Relaxed structures from a DFT study of interstitial C at the coincidence interface of Al3Sc(111) with N-terminated WC-type TaN(0001)

They can include metastable forms and reference structures, such as a clean host or a free molecule. Learned potentials proposed many of the starting structures, and made any amorphous part.

A periodic cell (Al54CN48Sc18Ta36), relaxed in r2SCAN with the first 36 atoms held:
157
Lattice="8.6688 5.0049 0 -8.6688 5.0049 0 -2.8896 1.6683 22.9648" pbc="T T T"
Ta -2.89 1.668 19.296
Ta -7.229 4.173 19.303
Ta -4.33 4.173 19.303
Ta -1.45 4.173 19.303
Ta 1.45 4.173 19.303
Ta -8.669 6.667 19.303
Ta -5.779 6.673 19.296
Ta -2.89 6.667 19.303
Ta 0 6.673 19.296
Ta 2.89 6.667 19.303
Ta -4.339 9.178 19.303
Ta -1.44 9.178 19.303
N -5.779 3.336 20.667
N -2.89 3.285 20.737
N 0 3.336 20.667
N -10.158 5.864 20.737
N -7.18 5.864 20.737
N -4.378 5.864 20.737
N -1.401 5.864 20.737
N 1.401 5.864 20.737
N 4.379 5.864 20.737
N -5.779 8.29 20.737
N -2.89 8.341 20.667
N 0 8.29 20.737
Al -4.363 2.518 21.874
Al -1.417 2.518 21.874
Al -5.779 4.972 21.874
Al 0 4.972 21.874
Al -7.252 7.523 21.874
Al -4.307 7.523 21.874
Al -1.473 7.523 21.874
Al 1.473 7.523 21.874
Al -2.89 9.977 21.874
Sc -8.669 5.004 22.115
Sc -2.89 5.004 22.115
Sc 2.89 5.004 22.115
Sc -5.78 6.641 1.307
Sc 0.001 6.639 1.312
Sc 5.777 6.639 1.311
Al -0.003 1.6 1.412
Al -1.468 4.149 1.426
Al 1.465 4.15 1.424
Al -4.313 4.151 1.428
Al 4.312 4.151 1.421
Al -2.886 6.605 1.411
Al 2.89 6.613 1.411
Al -1.425 9.152 1.428
Al 1.423 9.156 1.427
Al -1.457 2.447 3.747
Al 1.445 2.448 3.74
Al -5.779 4.965 3.743
Sc 2.889 4.961 3.743
Al -4.334 7.454 3.74
Al -1.433 7.452 3.749
Al 1.438 7.459 3.75
Sc -2.877 4.956 3.754
Al 0.006 4.968 3.756
Al 5.773 4.968 3.757
Al 4.342 7.459 3.751
Sc -0.014 9.96 3.753
Al -2.891 3.262 6.109
Al 2.889 3.253 6.052
Al -7.242 5.767 6.068
Al -4.316 5.767 6.068
Al -1.421 5.777 6.114
Al 1.468 5.774 6.114
Al 4.311 5.773 6.114
Al 7.201 5.775 6.114
Al 0.001 8.268 6.108
Sc -0.003 3.27 6.152
Sc -2.886 8.275 6.152
Sc 2.89 8.297 6.16
Sc -5.778 6.489 8.377
Al -0.024 1.622 8.502
Al -4.313 4.08 8.502
Al -1.433 4.097 8.535
Al 1.441 4.088 8.477
Al 4.339 4.088 8.475
Al -2.865 6.627 8.502
Sc 0.022 6.59 8.492
Sc 5.759 6.59 8.492
Al 2.89 6.658 8.492
Al -1.456 9.102 8.535
Al 1.425 9.085 8.503
C 2.89 3.245 9.599
Sc -8.643 5.013 10.745
Sc -2.914 5.013 10.745
Sc 2.89 5.036 10.799
Al -4.267 2.468 10.924
Al -1.463 2.494 10.902
Al 1.486 2.506 10.933
Al -5.778 4.95 10.928
Al -0.035 5.082 10.936
Al 5.816 5.082 10.937
Al -4.374 7.509 10.933
Al -1.424 7.499 10.902
Al 1.378 7.473 10.924
N 0.011 3.357 12.004
N 2.89 8.325 12.02
N -2.899 8.362 12.004
N -2.884 3.309 12.104
N -10.128 5.871 12.108
N -7.17 5.875 12.088
N -4.387 5.875 12.089
N -1.429 5.871 12.107
N 1.407 5.871 12.127
N 4.374 5.871 12.127
N -0.005 8.314 12.104
N -5.779 8.316 12.19
Ta -2.882 1.679 13.525
Ta -7.227 4.178 13.497
Ta -4.331 4.178 13.497
Ta -1.45 4.183 13.499
Ta 1.447 4.183 13.513
Ta -8.663 6.68 13.495
Ta -5.779 6.677 13.533
Ta -2.894 6.68 13.495
Ta -0.006 6.684 13.525
Ta 2.89 6.678 13.511
Ta -4.336 9.188 13.513
Ta -1.439 9.188 13.499
N -5.779 3.344 14.953
N -2.889 3.349 14.959
N -0.001 3.343 14.954
N -10.105 5.843 14.958
N -7.229 5.841 14.961
N -4.329 5.841 14.961
N -1.452 5.843 14.958
N 1.447 5.844 14.966
N 4.333 5.844 14.966
N -2.888 8.348 14.954
N -5.779 8.352 14.971
N 0 8.354 14.959
Ta -2.888 1.673 16.408
Ta -7.224 4.175 16.402
Ta -4.334 4.175 16.402
Ta -1.445 4.175 16.402
Ta 1.444 4.175 16.407
Ta -8.668 6.678 16.402
Ta -5.779 6.676 16.411
Ta -2.89 6.678 16.402
Ta -0.001 6.678 16.408
Ta 2.89 6.678 16.405
Ta -4.333 9.18 16.407
Ta -1.445 9.18 16.402
N -5.779 3.339 17.847
N -0.001 3.338 17.847
N -2.889 8.343 17.847
N -2.889 3.342 17.851
N -10.11 5.839 17.851
N -7.227 5.839 17.852
N -4.331 5.839 17.851
N -1.448 5.84 17.851
N 1.447 5.84 17.852
N 4.332 5.84 17.852
N -5.779 8.346 17.853
N 0 8.347 17.851

A periodic cell (Al54CN48Sc18Ta36), relaxed in r2SCAN with the first 36 atoms held:
157
Lattice="8.6688 5.0049 0 -8.6688 5.0049 0 -2.8896 1.6683 22.9648" pbc="T T T"
Ta -2.89 1.668 19.296
Ta -7.229 4.173 19.303
Ta -4.33 4.173 19.303
Ta -1.45 4.173 19.303
Ta 1.45 4.173 19.303
Ta -8.669 6.667 19.303
Ta -5.779 6.673 19.296
Ta -2.89 6.667 19.303
Ta 0 6.673 19.296
Ta 2.89 6.667 19.303
Ta -4.339 9.178 19.303
Ta -1.44 9.178 19.303
N -5.779 3.336 20.667
N -2.89 3.285 20.737
N 0 3.336 20.667
N -10.158 5.864 20.737
N -7.18 5.864 20.737
N -4.378 5.864 20.737
N -1.401 5.864 20.737
N 1.401 5.864 20.737
N 4.379 5.864 20.737
N -5.779 8.29 20.737
N -2.89 8.341 20.667
N 0 8.29 20.737
Al -4.363 2.518 21.874
Al -1.417 2.518 21.874
Al -5.779 4.972 21.874
Al 0 4.972 21.874
Al -7.252 7.523 21.874
Al -4.307 7.523 21.874
Al -1.473 7.523 21.874
Al 1.473 7.523 21.874
Al -2.89 9.977 21.874
Sc -8.669 5.004 22.115
Sc -2.89 5.004 22.115
Sc 2.89 5.004 22.115
Sc -2.885 1.739 1.31
Sc -5.774 6.742 1.301
Sc 0.001 6.739 1.309
Al 0.006 1.707 1.429
Al -7.258 4.258 1.398
Al -4.308 4.255 1.406
Al -1.467 4.26 1.401
Al 1.476 4.254 1.412
Al 4.312 4.262 1.409
Al -2.883 6.72 1.427
Al 2.892 6.711 1.429
Al -1.427 9.257 1.417
Al -4.313 2.596 3.732
Al -1.431 2.594 3.729
Al 1.47 2.595 3.74
Al -5.78 5.115 3.702
Sc -2.88 5.106 3.734
Al 0.012 5.117 3.745
Al -4.323 7.631 3.711
Al -1.432 7.6 3.748
Al 1.437 7.6 3.724
Sc -8.67 5.099 3.751
Sc 2.899 5.116 3.759
Al 5.784 5.119 3.75
Al -2.856 3.423 6.048
Sc -5.799 3.477 6.05
Al -4.382 6.042 5.978
Al -1.453 0.966 6.123
Sc 0.032 3.449 6.117
Al 2.902 3.478 6.092
Al -7.23 5.966 6.09
Al -1.433 5.961 6.107
Al 1.449 5.974 6.101
Al -0.004 8.445 6.095
Sc -2.886 8.477 6.143
Al 4.333 5.994 6.164
Al -4.157 4.523 8.095
Al -7.206 4.338 8.448
Al -1.324 4.322 8.441
Sc -5.768 6.874 8.435
Al 0.011 1.79 8.513
Sc -2.87 1.91 8.54
Al 1.458 4.296 8.453
Al 4.389 4.345 8.51
Sc 0.092 6.813 8.493
Al -2.834 6.855 8.527
Al -1.439 9.301 8.495
Al 2.98 7.077 8.685
C -4.477 3.545 9.673
Sc -2.952 4.921 10.652
Al -5.74 4.874 10.806
Sc -8.636 5.001 10.759
Sc 2.879 4.979 10.786
Al 5.809 5.044 10.897
Al -0.024 5.068 10.919
Al -7.164 7.432 10.933
Al -4.37 7.441 10.917
Al -1.412 7.466 10.921
Al -1.449 2.461 10.962
Al 1.386 7.476 10.967
Al 4.409 7.438 11.152
N 0.009 3.327 11.997
N -2.892 8.324 12.001
N -7.186 5.831 12.111
N -4.377 5.804 12.071
N -1.429 5.827 12.085
N 1.409 5.834 12.121
N 4.366 5.815 12.127
N -5.778 8.285 12.106
N -0.006 8.296 12.122
N 2.858 8.298 12.102
N -1.469 10.838 12.125
N -2.861 3.284 12.157
Ta 1.444 4.149 13.502
Ta -4.335 4.155 13.514
Ta -1.447 4.155 13.506
Ta -8.665 6.649 13.505
Ta -5.779 6.645 13.508
Ta -2.893 6.643 13.482
Ta 2.877 6.642 13.529
Ta 5.79 6.646 13.55
Ta -0.009 6.652 13.526
Ta -4.338 9.149 13.502
Ta -1.444 9.155 13.504
Ta 1.437 9.159 13.514
N -2.891 8.321 14.95
N -2.887 3.325 14.969
N 0 3.321 14.957
N -7.228 5.823 14.963
N -4.331 5.821 14.955
N -1.453 5.821 14.957
N 1.443 5.817 14.969
N 4.328 5.816 14.972
N -5.78 8.328 14.959
N -0.005 8.33 14.968
N 2.886 8.325 14.964
N -1.437 10.822 14.969
Ta -4.335 4.16 16.407
Ta -1.445 4.16 16.405
Ta 1.444 4.158 16.404
Ta -8.668 6.663 16.405
Ta -5.78 6.662 16.405
Ta -2.891 6.661 16.399
Ta -0.003 6.662 16.41
Ta 2.888 6.661 16.411
Ta 5.779 6.661 16.415
Ta -4.335 9.162 16.404
Ta -1.447 9.162 16.405
Ta 1.443 9.165 16.407
N 0 3.33 17.848
N -2.89 8.334 17.847
N 2.889 8.336 17.849
N -2.89 3.334 17.853
N -7.226 5.833 17.852
N -4.332 5.832 17.851
N -1.449 5.832 17.852
N 1.446 5.831 17.853
N 4.331 5.83 17.854
N -5.779 8.338 17.851
N -0.001 8.338 17.853
N -1.442 10.836 17.854

A periodic cell (Al54CN48Sc18Ta36), relaxed in r2SCAN with the first 36 atoms held:
157
Lattice="8.6688 5.0049 0 -8.6688 5.0049 0 -2.8896 1.6683 22.9648" pbc="T T T"
Ta -2.89 1.668 19.296
Ta -7.229 4.173 19.303
Ta -4.33 4.173 19.303
Ta -1.45 4.173 19.303
Ta 1.45 4.173 19.303
Ta -8.669 6.667 19.303
Ta -5.779 6.673 19.296
Ta -2.89 6.667 19.303
Ta 0 6.673 19.296
Ta 2.89 6.667 19.303
Ta -4.339 9.178 19.303
Ta -1.44 9.178 19.303
N -5.779 3.336 20.667
N -2.89 3.285 20.737
N 0 3.336 20.667
N -10.158 5.864 20.737
N -7.18 5.864 20.737
N -4.378 5.864 20.737
N -1.401 5.864 20.737
N 1.401 5.864 20.737
N 4.379 5.864 20.737
N -5.779 8.29 20.737
N -2.89 8.341 20.667
N 0 8.29 20.737
Al -4.363 2.518 21.874
Al -1.417 2.518 21.874
Al -5.779 4.972 21.874
Al 0 4.972 21.874
Al -7.252 7.523 21.874
Al -4.307 7.523 21.874
Al -1.473 7.523 21.874
Al 1.473 7.523 21.874
Al -2.89 9.977 21.874
Sc -8.669 5.004 22.115
Sc -2.89 5.004 22.115
Sc 2.89 5.004 22.115
Sc -5.742 6.651 1.307
Sc 0.038 6.653 1.307
Sc 5.814 6.652 1.315
Al 0.039 1.616 1.419
Al -7.208 4.163 1.44
Al -4.272 4.163 1.416
Al -1.421 4.156 1.44
Al 1.513 4.169 1.413
Al 4.359 4.161 1.44
Al -2.852 6.615 1.414
Al 2.929 6.624 1.416
Al -1.378 9.171 1.419
Al 1.501 2.484 3.723
Al 0.056 5.001 3.742
Al -4.302 7.461 3.742
Al -1.399 7.469 3.724
Al -4.282 2.473 3.755
Al -1.397 2.467 3.762
Sc -8.629 4.983 3.79
Al -5.735 4.986 3.752
Sc -2.841 4.96 3.76
Sc 2.956 4.986 3.758
Al 5.836 4.983 3.762
Al 1.486 7.481 3.751
Al -2.803 3.252 6.133
Al 2.958 3.303 6.087
Sc 0.089 3.365 6.118
Al -4.283 5.787 6.1
Al -1.381 5.801 6.085
Al 1.52 5.824 6.101
Al 4.456 5.81 6.132
Al -7.107 5.865 6.069
Al 0.039 8.232 6.067
Sc -2.865 8.256 6.118
Sc -5.741 3.319 6.163
Al -1.184 0.689 6.338
Al -7.437 4.295 8.341
C -0.667 10.391 8.339
Al 1.559 4.241 8.446
Al -2.892 6.54 8.445
Sc -2.7 1.56 8.53
Al -4.325 4.097 8.522
Al -1.445 4.182 8.49
Al 4.324 4.17 8.489
Sc 0.049 6.607 8.481
Sc -5.696 6.665 8.483
Al 2.957 6.704 8.52
Al 0.166 2.052 8.653
Al -1.7 8.839 8.664
Sc -8.776 5.068 10.621
Sc -2.915 5.014 10.777
Sc 2.871 5.024 10.778
Al -4.304 2.488 10.907
Al -5.823 5.063 10.902
Al -0.007 5.073 10.924
Al -4.397 7.48 10.924
Al 1.373 7.518 10.901
Al -1.473 2.508 10.982
Al 1.479 2.468 10.957
Al 5.763 5.027 10.983
Al -1.396 7.496 10.958
N -5.797 3.348 11.989
N -0.004 3.363 12.04
N -2.914 8.333 12.041
N -2.899 3.306 12.102
N -10.148 5.86 12.133
N -7.221 5.855 12.096
N -4.377 5.861 12.113
N -1.427 5.865 12.113
N 1.405 5.866 12.112
N 4.358 5.864 12.101
N -5.793 8.315 12.113
N -0.011 8.333 12.096
Ta -2.898 1.674 13.526
Ta -7.24 4.18 13.488
Ta -4.345 4.178 13.495
Ta -1.456 4.183 13.507
Ta 1.437 4.181 13.508
Ta -8.676 6.673 13.504
Ta -5.791 6.676 13.521
Ta -2.902 6.674 13.508
Ta -0.007 6.682 13.521
Ta 2.878 6.678 13.495
Ta -4.35 9.18 13.507
Ta -1.448 9.182 13.505
N -5.789 3.342 14.948
N -2.898 3.346 14.96
N -0.007 3.342 14.956
N -10.117 5.84 14.962
N -7.236 5.839 14.957
N -4.339 5.839 14.961
N -1.456 5.842 14.963
N 1.443 5.843 14.961
N 4.322 5.841 14.96
N -5.787 8.35 14.963
N -2.898 8.345 14.956
N -0.006 8.351 14.957
Ta -2.895 1.671 16.408
Ta -7.229 4.173 16.399
Ta -4.341 4.173 16.401
Ta -1.45 4.173 16.404
Ta 1.439 4.174 16.404
Ta -8.674 6.676 16.404
Ta -5.785 6.675 16.407
Ta -2.895 6.676 16.404
Ta -0.005 6.676 16.407
Ta 2.884 6.677 16.401
Ta -4.34 9.178 16.404
Ta -1.45 9.178 16.404
N -5.782 3.338 17.845
N -0.003 3.338 17.847
N -2.892 8.343 17.847
N -2.893 3.341 17.851
N -10.114 5.839 17.851
N -7.229 5.838 17.851
N -4.335 5.838 17.851
N -1.45 5.839 17.852
N 1.445 5.839 17.851
N 4.329 5.839 17.851
N -5.781 8.346 17.852
N -0.002 8.346 17.851

A periodic cell (Al54CN48Sc18Ta36), relaxed in r2SCAN with the first 36 atoms held:
157
Lattice="8.6688 5.0049 0 -8.6688 5.0049 0 -2.8896 1.6683 22.9648" pbc="T T T"
Ta -2.89 1.668 19.296
Ta -7.229 4.173 19.303
Ta -4.33 4.173 19.303
Ta -1.45 4.173 19.303
Ta 1.45 4.173 19.303
Ta -8.669 6.667 19.303
Ta -5.779 6.673 19.296
Ta -2.89 6.667 19.303
Ta 0 6.673 19.296
Ta 2.89 6.667 19.303
Ta -4.339 9.178 19.303
Ta -1.44 9.178 19.303
N -5.779 3.336 20.667
N -2.89 3.285 20.737
N 0 3.336 20.667
N -10.158 5.864 20.737
N -7.18 5.864 20.737
N -4.378 5.864 20.737
N -1.401 5.864 20.737
N 1.401 5.864 20.737
N 4.379 5.864 20.737
N -5.779 8.29 20.737
N -2.89 8.341 20.667
N 0 8.29 20.737
Al -4.363 2.518 21.874
Al -1.417 2.518 21.874
Al -5.779 4.972 21.874
Al 0 4.972 21.874
Al -7.252 7.523 21.874
Al -4.307 7.523 21.874
Al -1.473 7.523 21.874
Al 1.473 7.523 21.874
Al -2.89 9.977 21.874
Sc -8.669 5.004 22.115
Sc -2.89 5.004 22.115
Sc 2.89 5.004 22.115
Sc -2.832 1.639 1.303
Sc -5.717 6.64 1.317
Sc 0.055 6.652 1.307
Al 0.07 1.587 1.389
Al 4.378 4.15 1.445
Al -4.264 4.151 1.415
Al -1.419 4.17 1.405
Al 1.529 4.157 1.403
Al -2.835 6.621 1.405
Al 2.944 6.608 1.408
Al -1.367 9.161 1.418
Al -7.172 4.147 1.453
Al -1.321 2.459 3.662
Al 1.542 2.451 3.732
Sc -2.797 4.978 3.711
Al 0.082 5.001 3.728
Sc 2.95 4.955 3.746
Al -1.371 7.486 3.732
Al 4.385 7.464 3.72
Sc -8.588 4.975 3.761
Al -5.673 4.97 3.811
Al 5.848 4.977 3.758
Al -4.262 7.456 3.761
Al 1.519 7.472 3.77
Al -2.716 3.116 5.847
Al -1.314 5.828 6.032
Sc 0.126 3.293 6.096
Al 2.968 3.277 6.106
Al 4.381 5.747 6.075
Al -7.103 5.789 6.118
Al 1.506 5.815 6.106
Al 7.298 5.777 6.122
Al 0.076 8.284 6.102
Sc -2.839 8.265 6.173
Sc -5.629 3.28 6.254
Al -4.059 5.629 6.347
C -3.465 3.893 7.425
Al -1.601 4.255 8.299
Sc -2.994 1.804 8.41
Al -0.068 1.736 8.516
Al 1.402 4.171 8.509
Al 4.323 4.195 8.512
Sc -0.06 6.641 8.481
Al 2.798 6.614 8.54
Sc -5.846 6.72 8.523
Al -1.506 9.206 8.533
Al 1.339 9.176 8.482
Al -2.92 6.775 8.585
Al -4.723 4.107 8.833
Sc -8.693 5.026 10.768
Sc -2.914 5.025 10.807
Sc 2.867 4.998 10.79
Al -1.523 2.481 10.889
Al 1.457 2.485 10.926
Al -0.015 5.078 10.927
Al 5.761 5.057 10.895
Al -4.396 7.502 10.93
Al -1.428 7.51 10.932
Al 1.382 7.499 10.913
Al -4.315 2.492 10.959
Al -5.82 5.091 10.988
N -0.026 3.351 11.997
N -2.909 8.35 12.032
N 2.864 8.351 12.039
N -2.904 3.313 12.123
N -7.22 5.868 12.132
N -4.384 5.869 12.123
N -1.435 5.864 12.116
N 1.396 5.869 12.11
N 4.348 5.866 12.103
N -5.798 8.313 12.123
N -0.019 8.317 12.108
N -1.499 10.874 12.103
Ta -4.349 4.179 13.513
Ta -1.463 4.178 13.504
Ta 1.429 4.181 13.502
Ta -8.689 6.68 13.501
Ta -5.798 6.684 13.535
Ta -2.906 6.679 13.51
Ta -0.018 6.681 13.524
Ta 2.871 6.678 13.506
Ta 5.764 6.68 13.524
Ta -4.352 9.186 13.505
Ta -1.461 9.186 13.501
Ta 1.422 9.182 13.51
N -2.901 3.347 14.963
N -0.013 3.342 14.953
N -7.243 5.843 14.964
N -4.343 5.842 14.966
N -1.462 5.842 14.963
N 1.436 5.841 14.961
N 4.317 5.842 14.962
N -2.902 8.348 14.955
N 2.876 8.346 14.957
N -5.793 8.354 14.964
N -0.014 8.352 14.962
N -1.453 10.848 14.96
Ta -4.344 4.174 16.407
Ta -1.453 4.174 16.405
Ta 1.435 4.174 16.404
Ta -8.678 6.677 16.404
Ta -5.788 6.677 16.412
Ta -2.898 6.677 16.406
Ta -0.009 6.676 16.409
Ta 2.881 6.677 16.405
Ta 5.77 6.677 16.408
Ta -4.343 9.18 16.405
Ta -1.454 9.18 16.404
Ta 1.436 9.179 16.406
N -0.005 3.338 17.847
N -2.894 8.344 17.847
N 2.885 8.343 17.847
N -2.894 3.341 17.852
N -7.232 5.839 17.852
N -4.336 5.839 17.852
N -1.452 5.839 17.852
N 1.443 5.839 17.851
N 4.327 5.839 17.851
N -5.784 8.347 17.852
N -0.005 8.346 17.852
N -1.447 10.844 17.851

A periodic cell (Al54CN48Sc18Ta36), relaxed in r2SCAN with the first 36 atoms held:
157
Lattice="8.6688 5.0049 0 -8.6688 5.0049 0 -2.8896 1.6683 22.9648" pbc="T T T"
Ta -2.89 1.668 19.296
Ta -7.229 4.173 19.303
Ta -4.33 4.173 19.303
Ta -1.45 4.173 19.303
Ta 1.45 4.173 19.303
Ta -8.669 6.667 19.303
Ta -5.779 6.673 19.296
Ta -2.89 6.667 19.303
Ta 0 6.673 19.296
Ta 2.89 6.667 19.303
Ta -4.339 9.178 19.303
Ta -1.44 9.178 19.303
N -5.779 3.336 20.667
N -2.89 3.285 20.737
N 0 3.336 20.667
N -10.158 5.864 20.737
N -7.18 5.864 20.737
N -4.378 5.864 20.737
N -1.401 5.864 20.737
N 1.401 5.864 20.737
N 4.379 5.864 20.737
N -5.779 8.29 20.737
N -2.89 8.341 20.667
N 0 8.29 20.737
Al -4.363 2.518 21.874
Al -1.417 2.518 21.874
Al -5.779 4.972 21.874
Al 0 4.972 21.874
Al -7.252 7.523 21.874
Al -4.307 7.523 21.874
Al -1.473 7.523 21.874
Al 1.473 7.523 21.874
Al -2.89 9.977 21.874
Sc -8.669 5.004 22.115
Sc -2.89 5.004 22.115
Sc 2.89 5.004 22.115
Sc -2.888 1.668 1.301
Sc -5.78 6.673 1.301
Sc 0 6.671 1.301
Al 0.001 1.633 1.406
Al -7.247 4.184 1.41
Al -4.314 4.183 1.412
Al -1.475 4.189 1.403
Al 1.476 4.188 1.404
Al 4.313 4.185 1.409
Al -2.89 6.646 1.41
Al 2.891 6.648 1.412
Al -1.422 9.188 1.411
Al -1.455 2.494 3.715
Al 1.456 2.494 3.716
Al -5.779 5.008 3.73
Sc -2.894 5.006 3.73
Al 0 5.018 3.717
Sc 2.893 5.006 3.73
Al 5.779 5.009 3.73
Al -4.339 7.502 3.73
Al -1.438 7.503 3.731
Al 1.44 7.504 3.729
Al 4.34 7.503 3.728
Sc 0 10.004 3.73
Al -2.893 3.334 6.059
Sc 0.001 3.336 6.065
Al 2.893 3.333 6.058
Al -7.221 5.835 6.059
Al -4.326 5.832 6.075
Al -1.445 5.841 6.058
Al 1.445 5.842 6.058
Al 4.325 5.832 6.076
Al 7.221 5.835 6.06
Sc -2.89 8.34 6.142
Al -0.001 8.348 6.074
Sc 2.891 8.34 6.143
Al 0.001 1.646 8.358
Al -1.462 4.18 8.36
Al 1.465 4.18 8.358
Sc -5.744 6.654 8.404
Sc 0.001 6.71 8.404
Sc 5.747 6.653 8.402
Al -4.343 4.147 8.506
Al 4.346 4.147 8.507
Al -7.198 4.174 8.506
Al -2.873 6.693 8.505
Al 2.875 6.694 8.505
Al -1.468 9.178 8.505
Al -1.689 2.362 10.747
Al 0.001 5.287 10.749
Al -6.979 7.367 10.748
Sc -8.668 5.049 10.786
Sc -2.851 4.984 10.786
Sc 2.853 4.984 10.785
Al -5.749 5.019 10.899
Al 5.751 5.019 10.898
Al -4.331 7.476 10.899
Al -1.417 7.527 10.899
Al 1.42 7.527 10.899
Al 4.332 7.476 10.9
C 0 3.336 10.957
N -5.778 3.337 12.013
N -2.889 8.342 12.013
N -2.873 3.293 12.094
N -4.348 5.848 12.084
N -1.398 5.848 12.095
N 1.4 5.848 12.095
N 4.35 5.848 12.083
N -10.143 5.875 12.095
N -7.192 5.875 12.094
N -5.794 8.298 12.095
N 0.001 8.325 12.084
N 0.001 3.337 12.374
Ta -2.889 1.668 13.514
Ta -7.222 4.173 13.494
Ta -4.333 4.169 13.494
Ta -5.778 6.673 13.514
Ta -2.887 6.673 13.494
Ta 0.001 6.674 13.514
Ta 2.888 6.673 13.494
Ta -4.335 9.174 13.494
Ta -1.445 9.178 13.494
Ta -1.461 4.18 13.554
Ta 1.462 4.181 13.554
Ta -8.668 6.654 13.554
N -5.779 3.337 14.95
N -2.889 8.342 14.95
N -2.902 3.333 14.972
N 0 3.337 14.99
N -7.214 5.829 14.972
N -4.327 5.835 14.954
N 4.328 5.835 14.954
N -1.448 5.852 14.972
N 1.449 5.852 14.972
N -5.766 8.338 14.972
N 0 8.35 14.954
N -1.454 10.834 14.972
Ta -7.223 4.17 16.403
Ta -4.336 4.17 16.403
Ta -1.448 4.172 16.417
Ta 1.448 4.172 16.417
Ta -8.669 6.67 16.417
Ta -5.775 6.671 16.408
Ta -2.889 6.675 16.403
Ta 0 6.677 16.408
Ta 2.89 6.674 16.403
Ta 5.776 6.671 16.408
Ta -4.333 9.175 16.403
Ta -1.446 9.175 16.403
N -5.779 3.336 17.847
N -2.889 8.341 17.847
N -2.892 3.338 17.854
N 0 3.336 17.853
N -7.224 5.835 17.854
N -4.331 5.837 17.852
N -1.448 5.84 17.854
N 1.448 5.84 17.854
N 4.332 5.837 17.852
N -5.776 8.343 17.854
N 0 8.345 17.852
N -1.444 10.84 17.854

A slab (Al54CN48Sc18Ta36), relaxed in r2SCAN with the first 36 atoms held:
157
Lattice="8.6688 5.0049 0 -8.6688 5.0049 0 0 0 34.59" pbc="T T F"
Ta 0 1.662 13.432
Ta -7.229 4.173 13.432
Ta -4.33 4.173 13.432
Ta -1.45 4.173 13.432
Ta 1.45 4.173 13.432
Ta 4.33 4.173 13.432
Ta 7.229 4.173 13.432
Ta -5.779 6.672 13.426
Ta -2.89 6.667 13.432
Ta 0 6.672 13.426
Ta 2.89 6.667 13.432
Ta 5.779 6.672 13.426
N -5.779 3.336 14.796
N 0 3.336 14.796
N 5.779 3.336 14.796
N -1.489 0.859 14.867
N 1.489 0.859 14.867
N -2.89 3.285 14.867
N 2.89 3.285 14.867
N -4.378 5.864 14.867
N -1.401 5.864 14.867
N 1.401 5.864 14.867
N 4.379 5.864 14.867
N 0 8.29 14.867
Al -4.363 2.518 16.003
Al -1.417 2.518 16.003
Al 1.417 2.518 16.003
Al 4.362 2.518 16.003
Al -5.779 4.972 16.003
Al 0 4.972 16.003
Al 5.779 4.972 16.003
Al -1.473 7.523 16.003
Al 1.473 7.523 16.003
Sc 0 -0.001 16.244
Sc -2.89 5.004 16.244
Sc 2.89 5.004 16.244
N -1.448 0.842 6.5
N 1.442 0.842 6.5
N -5.783 3.344 6.499
N -2.893 3.344 6.5
N -0.003 3.344 6.499
N 2.886 3.344 6.5
N 5.776 3.344 6.499
N -4.338 5.847 6.5
N -1.448 5.847 6.5
N 1.441 5.847 6.5
N 4.331 5.847 6.5
N -0.004 8.349 6.5
Ta -2.889 1.667 7.559
Ta 0.001 1.667 7.557
Ta -7.223 4.169 7.557
Ta -4.333 4.169 7.557
Ta -1.444 4.169 7.557
Ta 1.446 4.169 7.557
Ta 4.335 4.169 7.557
Ta -5.778 6.672 7.559
Ta -2.889 6.672 7.557
Ta 0.001 6.672 7.559
Ta 2.891 6.672 7.557
Ta -1.444 9.174 7.557
N -2.889 3.334 9.134
N 0.001 3.334 9.134
N 2.891 3.334 9.134
N -7.223 5.837 9.134
N -4.333 5.837 9.134
N -1.444 5.837 9.134
N 1.446 5.837 9.135
N 4.335 5.837 9.134
N 7.225 5.837 9.134
N -2.889 8.339 9.134
N 0.001 8.339 9.134
N 2.891 8.339 9.134
Ta -2.89 1.667 10.534
Ta 0 1.668 10.534
Ta 2.89 1.667 10.534
Ta -7.224 4.17 10.534
Ta -4.334 4.17 10.534
Ta -1.445 4.17 10.534
Ta 1.445 4.17 10.534
Ta 4.335 4.17 10.534
Ta 7.224 4.17 10.534
Ta -2.889 6.673 10.534
Ta 0 6.672 10.535
Ta 2.89 6.673 10.534
N -1.442 0.832 11.995
N -5.779 3.336 11.99
N -2.889 3.338 11.995
N 0 3.336 11.99
N 2.89 3.338 11.995
N 5.779 3.336 11.99
N -7.226 5.837 11.995
N -4.332 5.837 11.995
N -1.447 5.837 11.995
N 1.448 5.837 11.995
N 4.332 5.837 11.995
N 0 8.343 11.995
Sc 0 3.335 18.416
Sc -2.889 8.34 18.416
Sc 2.89 8.34 18.416
Al -1.471 0.849 18.529
Al 1.471 0.849 18.527
Al -2.892 3.304 18.525
Al 2.891 3.304 18.526
Al -4.354 5.852 18.533
Al -1.42 5.854 18.527
Al 1.421 5.853 18.528
Al 4.355 5.853 18.531
Al 0 8.312 18.527
Al 0 1.676 20.86
Al -7.216 4.169 20.866
Al -4.344 4.166 20.869
Al -1.446 4.168 20.86
Al 1.444 4.167 20.861
Al 4.341 4.166 20.868
Al 7.213 4.168 20.866
Sc -5.77 6.671 20.866
Al -2.885 6.68 20.872
Sc 0 6.676 20.868
Al 2.884 6.679 20.872
Sc 5.768 6.672 20.866
Sc -0.003 0.012 23.243
Al -1.459 2.498 23.2
Al 1.454 2.497 23.199
Al -5.777 5 23.241
Al -0.002 5.002 23.206
Al 5.772 5 23.242
Al -4.311 7.507 23.242
Al -1.432 7.516 23.242
Al 1.429 7.517 23.243
Al 4.308 7.507 23.24
Sc -2.879 5.001 23.266
Sc 2.874 5.001 23.266
Sc -0.002 3.295 25.508
Al -2.933 3.347 25.615
Al 2.927 3.348 25.617
Al -7.24 5.827 25.639
Al 7.235 5.827 25.641
Sc -2.869 8.344 25.588
Sc 2.864 8.346 25.588
Al -0.002 8.413 25.65
Al -4.291 5.817 25.684
Al 4.288 5.819 25.683
Al -1.444 5.857 25.669
Al 1.442 5.855 25.672
C -0.004 5.032 26.874
Sc -2.882 1.735 27.924
Sc 2.874 1.735 27.924
Al -1.476 4.187 28.048
Al -0.003 1.709 28.11
Al -4.344 4.24 28.105
Al 1.468 4.188 28.052
Al 4.334 4.242 28.096
Al -7.25 4.302 28.1
Al 7.24 4.301 28.106
Sc -0.004 6.804 28.06
Al -2.944 6.711 28.181
Al 2.938 6.71 28.181
